Relaxed point defects in NaSr7Al4Nb4O24 (P-43m)

Each is one defect in a periodic cell, named by the atoms that it adds and removes. Nearby atoms may have rearranged, and its site needn't be the most stable one. Unless it was free, the lattice is the bulk crystal's, which may come from another functional.

One O vacancy (Al8Na2Nb8O47Sr14), relaxed in r2SCAN:
79
Lattice="7.7741 7.7741 0 7.7741 0 7.7741 -15.5482 -15.5482 -15.5482" pbc="T T T"
O -13.633 -13.633 -15.543
O -9.744 -9.744 -15.506
Al -13.62 -13.62 -13.787
O -9.721 -11.628 -13.599
Al -9.715 -9.715 -13.603
O -7.811 -9.729 -13.603
O -11.753 -13.607 -13.507
O -5.816 -7.681 -13.401
Sr -7.776 -11.657 -11.656
Sr -11.589 -11.589 -11.664
O -9.71 -9.71 -11.693
Sr -7.84 -7.84 -11.665
O -9.725 -13.616 -11.63
O -5.816 -7.761 -9.928
O -3.924 -5.833 -9.802
Al -9.702 -13.602 -9.728
O -5.828 -11.632 -9.679
O -7.73 -9.728 -9.722
Al -5.828 -9.73 -9.731
O -3.919 -9.706 -9.724
O -1.965 -7.731 -9.715
O -1.951 -3.92 -9.72
Nb -1.915 -1.915 -9.687
Nb -5.872 -5.872 -9.498
Sr -7.779 -11.644 -7.799
O -5.8 -9.7 -7.812
O -1.922 -5.806 -7.814
Sr -3.812 -7.828 -7.727
O -5.89 -5.89 -7.684
Sr -3.834 -3.834 -7.738
O -1.964 -1.964 -7.733
Na -0.122 -0.122 -7.654
O -3.916 -5.829 -5.895
O -3.854 -9.721 -5.825
O -1.955 -7.811 -5.829
Nb -1.917 -5.852 -5.838
O -1.933 -3.854 -5.83
O -0.035 -1.959 -5.835
Al -1.939 -1.939 -5.834
Nb 1.922 -1.914 -5.838
O 1.965 0.036 -5.771
Al 1.946 1.946 -5.772
O 1.942 -3.978 -5.733
O 0.093 -5.816 -5.627
Sr -3.883 -7.776 -3.882
O -2.029 -5.837 -3.865
Sr -3.882 -3.882 -3.884
Sr -0.064 -3.811 -3.891
O 1.933 -1.95 -3.856
O -1.929 -1.929 -3.921
Sr 0 0 -3.881
O 1.992 1.992 -3.928
O 0.014 -5.816 -2.154
Al -1.955 -5.828 -1.957
O -1.932 -3.919 -1.95
O 1.941 -3.924 -2.028
Al 1.946 -1.928 -1.954
O 1.964 -0.033 -2.007
Nb 1.923 1.923 -1.961
O 0.043 -1.965 -1.941
O 3.854 -1.951 -1.946
O 5.82 0.044 -1.948
O 3.916 1.946 -1.905
Nb 5.856 5.856 -1.916
Na -0.028 -0.028 -0.085
O 1.968 -1.922 -0.04
Sr 3.904 -0.005 -0.025
O 5.848 1.974 -0.038
Sr 3.894 3.894 -0.015
Sr 7.72 3.962 0.048
O 1.945 -3.916 1.879
O 3.92 -1.933 1.944
O 5.815 -0.035 1.939
Nb 5.86 1.922 1.937
Nb 9.697 5.857 1.936
O 7.81 1.965 2.003
Sr 3.963 -0.064 3.883
O 9.711 5.745 3.909
O 7.741 1.964 5.767
